Relaxed structures from a DFT study of OH on Se's site in free-standing monolayer 1T-PtSe2

They can include metastable forms and reference structures, such as a clean host or a free molecule. Learned potentials proposed many of the starting structures, and made any amorphous part.

A slab (HOPt25Se49, net moment 1 μB), relaxed in HSE06:
76
Lattice="18.4601 0 0 -9.23 15.9869 0 0 0 19" pbc="T T F"
Se 14.626 4.345 7.816
Se 1.917 1.025 7.888
Se 5.557 1.064 7.943
Se 9.234 1.069 7.94
Se 12.934 1.063 7.93
Se 11.031 4.28 7.917
Se -1.838 7.452 7.93
Se 12.885 7.491 7.917
Se -3.692 10.653 7.94
Se -5.527 13.84 7.943
Se -1.833 13.848 7.948
Se 16.657 1.077 7.954
Se 0.012 4.22 7.954
Se 3.618 4.233 8.018
Se 7.352 4.275 7.959
Se 1.85 7.446 7.975
Se 5.501 7.457 8
Se 9.188 7.485 7.961
Se 0.013 10.648 7.958
Se 3.693 10.657 7.984
Se 7.368 10.691 8
Se 11.05 10.679 7.959
Se 1.861 13.849 7.958
Se 5.552 13.859 7.975
Se 9.219 13.934 8.017
Pt 0.068 0.039 9.249
Pt 11.087 0.006 9.241
Pt 14.787 0.024 9.245
Pt 1.846 3.119 9.249
Pt 9.216 3.202 9.243
Pt 12.901 3.218 9.198
Pt 16.563 3.227 9.161
Pt -0.012 6.366 9.245
Pt 11.053 6.408 9.229
Pt 14.739 6.403 9.198
Pt -1.846 9.579 9.241
Pt 12.911 9.603 9.243
Pt -3.68 12.779 9.248
Pt -5.503 15.966 9.243
Pt -1.831 15.982 9.248
Pt 5.524 3.189 9.264
Pt 3.666 6.369 9.299
Pt 7.363 6.398 9.278
Pt 1.843 9.582 9.274
Pt 5.528 9.598 9.296
Pt 9.217 9.608 9.278
Pt -7.384 12.805 9.264
Pt 0.01 12.784 9.255
Pt 3.7 12.797 9.274
Pt 7.394 12.825 9.299
O 0.33 1.941 10.256
Se 11.077 2.143 10.531
Se 14.767 2.181 10.491
Se -1.889 5.305 10.491
Se 12.904 5.34 10.506
Se -3.702 8.52 10.531
Se 11.072 8.53 10.55
Se -1.84 11.711 10.55
Se 0.014 14.922 10.55
Se 3.698 2.087 10.569
Se 7.38 2.126 10.551
Se 1.796 5.252 10.568
Se 5.529 5.309 10.591
Se 9.225 5.331 10.55
Se -0.015 8.505 10.554
Se 3.681 8.511 10.587
Se 7.381 8.528 10.589
Se -5.536 11.73 10.551
Se 1.848 11.723 10.57
Se 5.545 11.741 10.587
Se 9.243 11.741 10.59
Se -7.342 14.938 10.569
Se -3.665 14.906 10.559
Se 3.703 14.944 10.554
Se 7.425 15.002 10.568
H 0.552 1.812 11.184

A slab (HOPt25Se49, charge -1), relaxed in HSE06:
76
Lattice="18.4601 0 0 -9.23 15.9869 0 0 0 19" pbc="T T F"
Se 14.37 4.493 7.7
Se 1.939 1.012 8.014
Se 9.235 1.073 8.027
Se 12.945 1.061 8
Se 10.999 4.288 7.983
Se -1.83 7.443 8
Se 12.862 7.515 7.983
Se 0.025 10.641 8.039
Se -3.696 10.65 8.027
Se -1.824 13.843 8.031
Se 1.874 13.842 8.039
Se 5.564 1.064 8.052
Se 16.7 1.078 8.081
Se 0.033 4.183 8.081
Se 3.62 4.23 8.134
Se 7.345 4.28 8.062
Se 1.865 7.439 8.077
Se 5.498 7.458 8.116
Se 9.169 7.496 8.059
Se 3.703 10.652 8.087
Se 7.366 10.694 8.116
Se 11.042 10.683 8.062
Se -5.523 13.834 8.052
Se 5.566 13.85 8.077
Se 9.222 13.934 8.134
Pt 12.885 3.229 9.236
Pt 16.583 3.215 9.243
Pt 14.722 6.411 9.236
Pt 11.098 0.007 9.315
Pt 14.799 0.035 9.329
Pt 9.209 3.202 9.336
Pt -0.015 6.35 9.329
Pt 11.048 6.411 9.301
Pt -1.841 9.57 9.315
Pt 12.908 9.609 9.336
Pt -3.669 12.771 9.341
Pt 0.019 12.779 9.336
Pt -1.819 15.976 9.341
Pt 0.097 0.031 9.379
Pt 1.868 3.098 9.38
Pt 5.532 3.184 9.378
Pt 3.665 6.362 9.416
Pt 7.361 6.398 9.387
Pt 1.846 9.576 9.369
Pt 5.528 9.598 9.411
Pt 9.216 9.611 9.387
Pt -7.375 12.802 9.378
Pt 3.706 12.798 9.369
Pt 7.399 12.83 9.416
Pt -5.482 15.955 9.362
O 0.438 1.879 10.443
Se 14.759 2.22 10.517
Se -1.927 5.293 10.517
Se 12.906 5.338 10.541
Se 11.08 2.136 10.612
Se 9.233 5.326 10.638
Se -3.694 8.521 10.612
Se -0.02 8.498 10.634
Se 11.08 8.526 10.638
Se -1.827 11.701 10.631
Se 0.029 14.916 10.631
Se 3.706 14.953 10.634
Se 3.729 2.065 10.702
Se 7.381 2.105 10.666
Se 1.787 5.245 10.675
Se 5.533 5.301 10.706
Se 3.676 8.511 10.697
Se 7.383 8.527 10.702
Se -5.516 11.74 10.666
Se 1.849 11.722 10.66
Se 5.543 11.746 10.697
Se 9.251 11.742 10.706
Se -7.308 14.923 10.702
Se -3.638 14.89 10.663
Se 7.428 15.015 10.675
H 0.82 1.658 11.3

A slab (HOPt25Se49, charge -1), relaxed in HSE06:
76
Lattice="18.4601 0 0 -9.23 15.9869 0 0 0 19" pbc="T T F"
Se 14.426 4.461 8.016
Se 1.954 1.004 8.268
Se 5.577 1.06 8.321
Se 9.244 1.07 8.308
Se 12.948 1.059 8.288
Se 7.356 4.281 8.338
Se 11.002 4.284 8.27
Se -1.827 7.442 8.287
Se 9.174 7.493 8.342
Se 12.867 7.514 8.27
Se -3.688 10.644 8.308
Se 0.03 10.636 8.32
Se 11.047 10.674 8.338
Se -5.514 13.825 8.321
Se -1.816 13.838 8.309
Se 1.88 13.84 8.32
Se 16.697 1.089 8.364
Se 0.022 4.18 8.364
Se 3.632 4.229 8.404
Se 1.865 7.432 8.358
Se 5.503 7.456 8.397
Se 3.708 10.649 8.367
Se 7.371 10.691 8.397
Se 5.573 13.854 8.358
Se 9.23 13.925 8.404
Pt 12.887 3.224 9.53
Pt 16.553 3.233 9.532
Pt 14.728 6.412 9.53
Pt 0.112 0.035 9.638
Pt 11.102 0.003 9.6
Pt 14.805 0.033 9.615
Pt 1.872 3.083 9.638
Pt 5.537 3.178 9.648
Pt 9.214 3.199 9.617
Pt -0.01 6.347 9.615
Pt 11.051 6.41 9.585
Pt -5.547 9.606 9.617
Pt -1.835 9.568 9.6
Pt 1.852 9.571 9.649
Pt -7.368 12.801 9.648
Pt -3.662 12.768 9.617
Pt 0.026 12.775 9.616
Pt 3.713 12.795 9.649
Pt -5.474 15.95 9.625
Pt -1.812 15.972 9.617
Pt 3.669 6.356 9.693
Pt 7.365 6.395 9.667
Pt 5.534 9.595 9.692
Pt 9.22 9.609 9.667
Pt 7.406 12.829 9.693
O 0.512 1.836 10.718
H -0.344 2.331 10.686
Se 14.75 2.21 10.822
Se -1.923 5.306 10.822
Se 12.908 5.337 10.83
Se 7.387 2.103 10.938
Se 11.081 2.132 10.898
Se 1.794 5.228 10.948
Se 9.235 5.324 10.922
Se -3.69 8.523 10.898
Se -0.012 8.494 10.917
Se 11.083 8.525 10.922
Se -5.511 11.736 10.938
Se -1.821 11.7 10.912
Se 1.856 11.718 10.939
Se -3.635 14.888 10.935
Se 0.033 14.911 10.912
Se 3.714 14.948 10.917
Se 7.446 15.017 10.948
Se 3.728 2.063 10.959
Se 5.535 5.294 10.98
Se 3.68 8.506 10.978
Se 7.387 8.525 10.984
Se 5.55 11.744 10.978
Se 9.26 11.744 10.981
Se -7.306 14.924 10.959

A slab (HOPt25Se49, charge +1), relaxed in rev-vdW-DF2:
76
Lattice="18.5935 0 0 -9.2967 16.1024 0 0 0 19" pbc="T T F"
Se 1.881 1.061 7.885
Se 16.712 1.061 7.886
Se 0 4.32 7.886
Se 5.583 1.073 7.971
Se 9.297 1.071 7.989
Se 13.011 1.073 7.971
Se 3.665 4.263 8.021
Se 7.424 4.289 7.996
Se 11.17 4.289 7.996
Se 14.928 4.264 8.021
Se -1.861 7.519 7.971
Se 1.861 7.519 7.971
Se 5.567 7.505 7.997
Se 9.297 7.514 7.997
Se 13.027 7.505 7.996
Se -3.717 10.736 7.989
Se 0 10.736 7.994
Se 3.717 10.736 7.989
Se 7.44 10.749 7.997
Se 11.154 10.749 7.997
Se -5.576 13.951 7.971
Se -1.858 13.955 7.994
Se 1.859 13.955 7.994
Se 5.576 13.951 7.971
Se 9.297 14.016 8.021
Pt 0 0.041 9.226
Pt -1.824 3.2 9.226
Pt 1.824 3.2 9.226
Pt 3.714 0.003 9.274
Pt 7.435 0.002 9.312
Pt 11.159 0.002 9.312
Pt 14.879 0.003 9.274
Pt 5.557 3.219 9.309
Pt 9.297 3.219 9.315
Pt 13.036 3.219 9.309
Pt -3.707 6.424 9.309
Pt 0 6.436 9.275
Pt 3.707 6.424 9.309
Pt 7.433 6.438 9.32
Pt 11.16 6.438 9.32
Pt -5.576 9.662 9.316
Pt -1.86 9.658 9.312
Pt 1.86 9.658 9.312
Pt 5.576 9.662 9.316
Pt 9.297 9.666 9.32
Pt -7.446 12.9 9.309
Pt -3.722 12.883 9.312
Pt 0 12.882 9.319
Pt 3.722 12.883 9.312
Pt 7.446 12.9 9.309
O 0 2.147 10.134
Se 3.653 2.14 10.602
Se 14.94 2.14 10.602
Se 7.422 2.155 10.628
Se 11.171 2.155 10.628
Se -1.821 5.315 10.603
Se 1.821 5.315 10.603
Se 5.569 5.362 10.647
Se 9.297 5.369 10.642
Se 13.024 5.362 10.647
Se -3.718 8.571 10.629
Se 0 8.569 10.63
Se 3.718 8.571 10.629
Se 7.438 8.587 10.642
Se 11.155 8.587 10.642
Se -5.592 11.817 10.629
Se -1.864 11.806 10.641
Se 1.864 11.806 10.641
Se 5.593 11.817 10.629
Se 9.297 11.819 10.648
Se -3.735 15.039 10.63
Se 0 15.035 10.641
Se 3.735 15.038 10.63
Se -7.464 15.089 10.603
Se 7.464 15.089 10.603
H 0 2.148 11.115

A slab (HOPt25Se49, net moment 1 μB), relaxed in rev-vdW-DF2:
76
Lattice="18.5935 0 0 -9.2967 16.1024 0 0 0 19" pbc="T T F"
Se 1.881 1.061 7.9
Se 16.734 1.061 7.901
Se 0.011 4.3 7.9
Se 5.591 1.069 7.958
Se 9.308 1.068 7.971
Se 13.025 1.068 7.958
Se 3.713 4.278 7.971
Se 7.448 4.288 7.977
Se 11.166 4.287 7.977
Se 14.897 4.281 7.967
Se -1.85 7.509 7.957
Se 1.874 7.508 7.96
Se 5.589 7.508 7.979
Se 9.307 7.509 7.987
Se 13.026 7.51 7.977
Se -3.708 10.728 7.971
Se 0.013 10.727 7.972
Se 3.732 10.727 7.974
Se 7.448 10.729 7.979
Se 11.167 10.729 7.977
Se -5.567 13.946 7.958
Se -1.848 13.949 7.971
Se 1.872 13.948 7.972
Se 5.591 13.946 7.96
Se 9.308 13.968 7.972
Pt 0.011 0.007 9.215
Pt -1.84 3.209 9.212
Pt 1.858 3.207 9.215
Pt 5.569 3.212 9.291
Pt 9.307 3.212 9.303
Pt 13.045 3.213 9.29
Pt -3.697 6.42 9.29
Pt 0.011 6.427 9.266
Pt 3.719 6.418 9.293
Pt 7.443 6.431 9.308
Pt 11.172 6.432 9.306
Pt -5.566 9.657 9.303
Pt -1.848 9.651 9.292
Pt 1.871 9.651 9.294
Pt 5.588 9.656 9.306
Pt 9.308 9.661 9.308
Pt -7.434 12.894 9.292
Pt -3.71 12.877 9.292
Pt 0.012 12.875 9.296
Pt 3.734 12.877 9.295
Pt 7.457 12.893 9.294
Pt -5.573 16.099 9.265
Pt -1.851 16.098 9.292
Pt 1.874 16.098 9.293
Pt 5.595 16.099 9.266
O 0.01 2.141 10.116
Se 3.675 2.135 10.592
Se 7.437 2.143 10.616
Se 11.178 2.143 10.616
Se 14.937 2.137 10.591
Se -1.819 5.319 10.591
Se 1.839 5.317 10.593
Se 5.577 5.353 10.626
Se 9.308 5.36 10.629
Se 13.039 5.354 10.624
Se -3.704 8.571 10.615
Se 0.011 8.568 10.613
Se 3.727 8.57 10.618
Se 7.449 8.582 10.631
Se 11.169 8.582 10.629
Se -5.575 11.811 10.616
Se -1.85 11.801 10.619
Se 1.873 11.801 10.621
Se 5.598 11.81 10.619
Se 9.309 11.817 10.626
Se -3.719 15.029 10.612
Se 0.011 15.025 10.619
Se 3.741 15.029 10.613
Se -7.449 15.072 10.593
Se 7.471 15.072 10.594
H 0.007 2.143 11.1

A slab (HOPt25Se49, charge -1), relaxed in rev-vdW-DF2:
76
Lattice="18.5935 0 0 -9.2967 16.1024 0 0 0 19" pbc="T T F"
Se 14.613 4.445 8.024
Se 1.961 1.015 8.221
Se 13.041 1.066 8.248
Se 11.087 4.315 8.227
Se -1.84 7.496 8.248
Se 12.963 7.564 8.227
Se 5.614 1.068 8.276
Se 9.309 1.076 8.265
Se 16.806 1.109 8.313
Se 0.005 4.214 8.313
Se 3.661 4.265 8.347
Se 7.414 4.31 8.287
Se 1.871 7.486 8.311
Se 5.546 7.512 8.341
Se 9.248 7.543 8.295
Se -3.715 10.723 8.265
Se 0.025 10.716 8.278
Se 3.731 10.728 8.318
Se 11.13 10.747 8.287
Se 7.423 10.764 8.341
Se -5.556 13.927 8.276
Se -1.832 13.94 8.268
Se 1.888 13.944 8.278
Se 5.609 13.959 8.311
Se 9.293 14.02 8.347
Pt 12.995 3.241 9.522
Pt 16.656 3.266 9.511
Pt 14.847 6.449 9.522
Pt 0.102 0.033 9.6
Pt 11.181 0.004 9.582
Pt 14.911 0.031 9.597
Pt 1.882 3.115 9.6
Pt 5.572 3.204 9.622
Pt 9.279 3.222 9.595
Pt -0.009 6.394 9.597
Pt 7.417 6.441 9.639
Pt 11.135 6.453 9.568
Pt -1.851 9.638 9.582
Pt 1.864 9.642 9.625
Pt -5.588 9.676 9.595
Pt 9.286 9.679 9.639
Pt -7.426 12.895 9.622
Pt -3.692 12.862 9.597
Pt 0.023 12.869 9.598
Pt 3.738 12.888 9.625
Pt -5.52 16.069 9.601
Pt -1.829 16.09 9.597
Pt 3.695 6.405 9.663
Pt 5.572 9.665 9.662
Pt 7.457 12.92 9.663
O 0.5 1.858 10.709
H -0.375 2.364 10.654
Se 14.864 2.216 10.846
Se -1.924 5.343 10.846
Se 13.004 5.374 10.843
Se 7.442 2.123 10.938
Se 11.165 2.154 10.897
Se 1.809 5.266 10.945
Se 9.298 5.363 10.921
Se -3.72 8.577 10.898
Se -0.011 8.556 10.921
Se 11.16 8.589 10.921
Se -5.555 11.817 10.938
Se -1.838 11.786 10.917
Se 1.869 11.803 10.94
Se -3.667 14.999 10.936
Se 0.031 15.022 10.917
Se 3.741 15.054 10.921
Se 7.5 15.123 10.944
Se 3.741 2.082 10.957
Se 5.572 5.335 10.973
Se 3.708 8.569 10.973
Se 7.438 8.588 10.976
Se 5.589 11.828 10.973
Se 9.322 11.83 10.973
Se -7.37 15.042 10.957
